Relaxed structures: Fm-3m PbSe(110) on Pnnm FeP2(010)

4 cells of PbSe(110) on 8 of FeP2(010), with [1-12] along [102]; the film is strained by +4.5% and −4.5% in the plane and +0.5% along its normal. The learned potential PET-MAD placed the film on the substrate, for up to three pairs of terminations. DFT then relaxed up to 6 Å on each side of the interface, with the rest of the substrate held and the rest of the film rigid, and the same atoms of each slab alone.

The interface (64 Fe, 128 P, 44 Pb and 44 Se atoms), relaxed in r2SCAN+rVV10:
280
Lattice="5.4215 4.9182 0 -10.843 9.8365 0 0 0 60.48" pbc="T T F"
P -2.709 4.105 7.699
P 0.001 4.105 7.699
P 2.712 4.105 7.699
P -8.131 9.023 7.699
P -5.42 9.023 7.699
P -2.709 9.023 7.699
P 0.001 9.023 7.699
P -5.42 13.942 7.699
Fe -1.356 2.541 8.534
Fe 1.354 2.541 8.534
Fe -6.778 7.459 8.534
Fe -4.067 7.459 8.534
Fe -1.356 7.459 8.534
Fe 1.354 7.459 8.534
Fe -6.778 12.377 8.534
Fe -4.067 12.377 8.534
P 0.001 0.899 9.145
P -5.421 5.817 9.145
P -2.71 5.817 9.145
P 0.001 5.817 9.145
P 2.711 5.817 9.145
P -8.132 10.736 9.145
P -5.421 10.736 9.145
P -2.71 10.736 9.145
P -1.356 3.309 10.516
P 1.355 3.309 10.516
P -6.777 8.227 10.516
P -4.066 8.227 10.516
P -1.356 8.227 10.516
P 1.355 8.227 10.516
P -6.777 13.146 10.516
P -4.066 13.146 10.516
Fe 0.001 0.005 11.232
Fe -5.421 4.923 11.232
Fe -2.71 4.923 11.232
Fe 0.001 4.923 11.232
Fe 2.712 4.923 11.232
Fe -8.132 9.842 11.232
Fe -5.421 9.842 11.232
Fe -2.71 9.842 11.232
P -1.354 1.607 11.961
P 1.356 1.607 11.961
P -6.776 6.525 11.961
P -4.065 6.525 11.961
P -1.354 6.525 11.961
P 1.356 6.525 11.961
P -6.776 11.443 11.961
P -4.065 11.443 11.961
P -2.711 4.078 13.287
P 0 4.078 13.287
P 2.711 4.078 13.287
P -8.132 8.996 13.287
P -5.421 8.996 13.287
P -2.711 8.996 13.287
P 0 8.996 13.287
P -5.421 13.915 13.287
Fe -1.355 2.459 14.022
Fe 1.355 2.459 14.022
Fe -6.777 7.377 14.022
Fe -4.066 7.377 14.022
Fe -1.355 7.377 14.022
Fe 1.355 7.377 14.022
Fe -6.777 12.296 14.022
Fe -4.066 12.296 14.022
P 0 0.84 14.757
P -5.421 5.758 14.757
P -2.711 5.758 14.757
P 0 5.758 14.757
P 2.711 5.758 14.757
P -8.132 10.677 14.757
P -5.421 10.677 14.757
P -2.711 10.677 14.757
P -1.355 3.299 16.098
P 1.355 3.299 16.098
P -6.777 8.217 16.098
P -4.066 8.217 16.098
P -1.355 8.217 16.098
P 1.355 8.217 16.098
P -6.777 13.136 16.098
P -4.066 13.136 16.098
Fe 0 0 16.832
Fe -5.421 4.918 16.832
Fe -2.711 4.918 16.832
Fe 0 4.918 16.832
Fe 2.711 4.918 16.832
Fe -8.132 9.836 16.832
Fe -5.421 9.836 16.832
Fe -2.711 9.836 16.832
P -1.355 1.619 17.567
P 1.355 1.619 17.567
P -6.777 6.537 17.567
P -4.066 6.537 17.567
P -1.355 6.537 17.567
P 1.355 6.537 17.567
P -6.777 11.456 17.567
P -4.066 11.456 17.567
P -2.711 4.078 18.909
P 0 4.078 18.909
P 2.711 4.078 18.909
P -8.132 8.996 18.909
P -5.421 8.996 18.909
P -2.711 8.996 18.909
P 0 8.996 18.909
P -5.421 13.915 18.909
Fe -1.355 2.459 19.643
Fe 1.355 2.459 19.643
Fe -6.777 7.377 19.643
Fe -4.066 7.377 19.643
Fe -1.355 7.377 19.643
Fe 1.355 7.377 19.643
Fe -6.777 12.296 19.643
Fe -4.066 12.296 19.643
P 0 0.84 20.378
P -5.421 5.758 20.378
P -2.711 5.758 20.378
P 0 5.758 20.378
P 2.711 5.758 20.378
P -8.132 10.677 20.378
P -5.421 10.677 20.378
P -2.711 10.677 20.378
P -1.355 3.299 21.719
P 1.355 3.299 21.719
P -6.777 8.217 21.719
P -4.066 8.217 21.719
P -1.355 8.217 21.719
P 1.355 8.217 21.719
P -6.777 13.136 21.719
P -4.066 13.136 21.719
Fe 0 0 22.454
Fe -5.421 4.918 22.454
Fe -2.711 4.918 22.454
Fe 0 4.918 22.454
Fe 2.711 4.918 22.454
Fe -8.132 9.836 22.454
Fe -5.421 9.836 22.454
Fe -2.711 9.836 22.454
P -1.355 1.619 23.188
P 1.355 1.619 23.188
P -6.777 6.537 23.188
P -4.066 6.537 23.188
P -1.355 6.537 23.188
P 1.355 6.537 23.188
P -6.777 11.456 23.188
P -4.066 11.456 23.188
P -2.718 4.06 24.524
P -0.005 4.063 24.526
P 2.702 4.056 24.512
P -8.126 8.976 24.524
P -5.418 8.993 24.525
P -2.699 8.988 24.527
P 0.009 8.992 24.538
P -5.413 13.882 24.506
Fe -6.78 12.282 25.239
Fe -1.365 2.449 25.257
Fe 1.344 2.445 25.26
Fe -6.762 7.382 25.265
Fe -4.057 7.388 25.259
Fe -1.343 7.377 25.273
Fe 1.354 7.363 25.284
Fe -4.053 12.271 25.286
P -0.001 0.825 25.945
P 2.698 5.743 25.975
P -5.405 5.767 26.012
P -2.711 5.759 25.979
P 0.003 5.754 25.998
P -8.141 10.675 25.975
P -5.424 10.676 26.001
P -2.68 10.681 25.996
P -6.783 13.14 27.248
P -1.359 3.314 27.317
P -4.028 8.266 27.312
P 1.317 3.283 27.353
P -6.763 8.24 27.35
P 1.356 8.202 27.409
P -1.301 8.259 27.351
P -4.037 13.158 27.367
Fe 5.413 4.919 27.912
Fe -2.69 4.949 27.977
Fe 2.714 4.889 27.956
Fe -0.01 4.954 28.003
Fe -8.145 9.902 27.994
Fe -2.669 9.901 28.012
Fe -5.383 4.991 28.067
Fe -5.431 9.898 28.074
P -1.352 1.553 28.676
P -3.974 6.606 28.748
P -6.817 11.474 28.679
P 1.25 1.571 28.824
P -6.684 6.616 28.823
P -1.393 6.559 28.758
P -4.025 11.399 28.781
P 1.391 6.48 28.859
Se -7.266 12.863 30.47
Pb -5.067 8.404 30.559
Se -5.199 4.725 30.788
Se -1.033 3.963 31.016
Se -3.82 11.862 31.008
Pb -8.525 9.858 31.155
Pb 3.556 6.153 31.34
Pb -0.407 6.986 31.318
Pb -1.626 10.649 32.91
Pb -3.122 4.735 32.969
Se -2.593 7.905 33.143
Se 0.358 0.668 33.218
Pb 0.936 3.63 33.188
Se -6.53 9.28 33.219
Pb -5.856 12.13 33.314
Se 1.651 6.774 33.527
Se -1.002 4.21 35.284
Se -5.166 5.459 35.345
Se -3.749 11.587 35.299
Se 3.011 2.995 35.448
Pb -0.51 7.334 35.378
Pb -4.492 8.469 35.357
Pb -8.503 9.677 35.424
Pb 3.691 6.068 35.489
Se 0.276 0.533 37.594
Pb 0.954 3.606 37.594
Pb -3.112 4.836 37.594
Se 1.631 6.68 37.594
Se -2.435 7.91 37.594
Se -6.501 9.139 37.594
Pb -1.757 10.984 37.594
Pb -5.823 12.213 37.594
Se 2.987 2.992 39.778
Se -1.079 4.221 39.778
Se -5.146 5.451 39.778
Pb 3.664 6.066 39.778
Pb -0.402 7.295 39.778
Pb -4.468 8.525 39.778
Pb -8.534 9.754 39.778
Se -3.79 11.599 39.778
Se 0.276 0.533 41.962
Pb 0.954 3.606 41.962
Pb -3.112 4.836 41.962
Se 1.631 6.68 41.962
Se -2.435 7.91 41.962
Se -6.501 9.139 41.962
Pb -1.757 10.984 41.962
Pb -5.823 12.213 41.962
Se 2.987 2.992 44.145
Se -1.079 4.221 44.145
Se -5.146 5.451 44.145
Pb 3.664 6.066 44.145
Pb -0.402 7.295 44.145
Pb -4.468 8.525 44.145
Pb -8.534 9.754 44.145
Se -3.79 11.599 44.145
Se 0.276 0.533 46.329
Pb 0.954 3.606 46.329
Pb -3.112 4.836 46.329
Se 1.631 6.68 46.329
Se -2.435 7.91 46.329
Se -6.501 9.139 46.329
Pb -1.757 10.984 46.329
Pb -5.823 12.213 46.329
Se 3.008 3.123 48.439
Se -1.058 4.353 48.439
Se -5.124 5.582 48.439
Pb 3.655 5.933 48.439
Pb -0.411 7.163 48.439
Pb -4.477 8.392 48.439
Pb -8.543 9.622 48.439
Se -3.769 11.73 48.439
Se 0.215 0.458 50.883
Pb 0.951 3.548 50.888
Pb -3.115 4.777 50.888
Se 1.571 6.606 50.883
Se -2.496 7.835 50.883
Se -6.562 9.065 50.883
Pb -1.76 10.925 50.888
Pb -5.826 12.155 50.888
Pb 3.651 6.227 52.826
Pb -0.415 7.456 52.826
Pb -4.481 8.686 52.826
Pb -8.547 9.915 52.826
Se 2.961 2.797 52.854
Se -1.105 4.027 52.854
Se -5.171 5.256 52.854
Se -3.816 11.404 52.854

The strained slab of Fm-3m PbSe(110) alone (44 Pb and 44 Se atoms), relaxed in r2SCAN+rVV10:
88
Lattice="5.4215 4.9182 0 -10.843 9.8365 0 0 0 35.84" pbc="T T F"
Se 2.976 3.011 7.037
Se -1.091 4.24 7.036
Se -5.157 5.47 7.036
Se -3.801 11.617 7.036
Pb 3.674 5.701 7.091
Pb -0.393 6.93 7.091
Pb -4.459 8.16 7.091
Pb -8.525 9.389 7.092
Se 0.345 0.419 9.033
Pb 0.93 3.46 9.009
Pb -3.136 4.69 9.009
Se 1.701 6.567 9.033
Se -2.365 7.796 9.033
Se -6.431 9.026 9.033
Pb -1.78 10.838 9.009
Pb -5.846 12.067 9.009
Se 3.014 3.063 11.43
Se -1.052 4.293 11.43
Se -5.119 5.522 11.43
Pb 3.694 5.845 11.444
Pb -0.372 7.074 11.444
Pb -4.438 8.304 11.444
Pb -8.504 9.534 11.444
Se -3.763 11.67 11.43
Se 0.315 0.479 13.557
Pb 0.993 3.552 13.557
Pb -3.073 4.782 13.557
Se 1.67 6.626 13.557
Se -2.396 7.856 13.557
Se -6.462 9.085 13.557
Pb -1.718 10.93 13.557
Pb -5.784 12.159 13.557
Se 3.026 2.938 15.74
Se -1.04 4.167 15.74
Se -5.106 5.397 15.74
Pb 3.704 6.012 15.74
Pb -0.363 7.241 15.74
Pb -4.429 8.471 15.74
Pb -8.495 9.7 15.74
Se -3.751 11.545 15.74
Se 0.315 0.479 17.924
Pb 0.993 3.552 17.924
Pb -3.073 4.782 17.924
Se 1.67 6.626 17.924
Se -2.396 7.856 17.924
Se -6.462 9.085 17.924
Pb -1.718 10.93 17.924
Pb -5.784 12.159 17.924
Se 3.026 2.938 20.108
Se -1.04 4.167 20.108
Se -5.106 5.397 20.108
Pb 3.704 6.012 20.108
Pb -0.363 7.241 20.108
Pb -4.429 8.471 20.108
Pb -8.495 9.7 20.108
Se -3.751 11.545 20.108
Se 0.315 0.479 22.292
Pb 0.993 3.552 22.292
Pb -3.073 4.782 22.292
Se 1.67 6.626 22.292
Se -2.396 7.856 22.292
Se -6.462 9.085 22.292
Pb -1.718 10.93 22.292
Pb -5.784 12.159 22.292
Se 3.047 3.069 24.402
Se -1.019 4.299 24.402
Se -5.085 5.528 24.402
Pb 3.694 5.879 24.402
Pb -0.372 7.109 24.402
Pb -4.438 8.338 24.402
Pb -8.504 9.568 24.402
Se -3.73 11.676 24.402
Se 0.254 0.404 26.845
Se 1.61 6.552 26.845
Se -2.456 7.781 26.845
Se -6.523 9.011 26.845
Pb 0.99 3.494 26.851
Pb -3.076 4.723 26.851
Pb -1.721 10.871 26.851
Pb -5.787 12.101 26.851
Se 3 2.743 28.817
Se -1.066 3.973 28.817
Se -5.132 5.202 28.817
Pb 3.69 6.173 28.789
Pb -0.376 7.402 28.789
Pb -4.442 8.632 28.789
Pb -8.508 9.861 28.789
Se -3.776 11.35 28.817
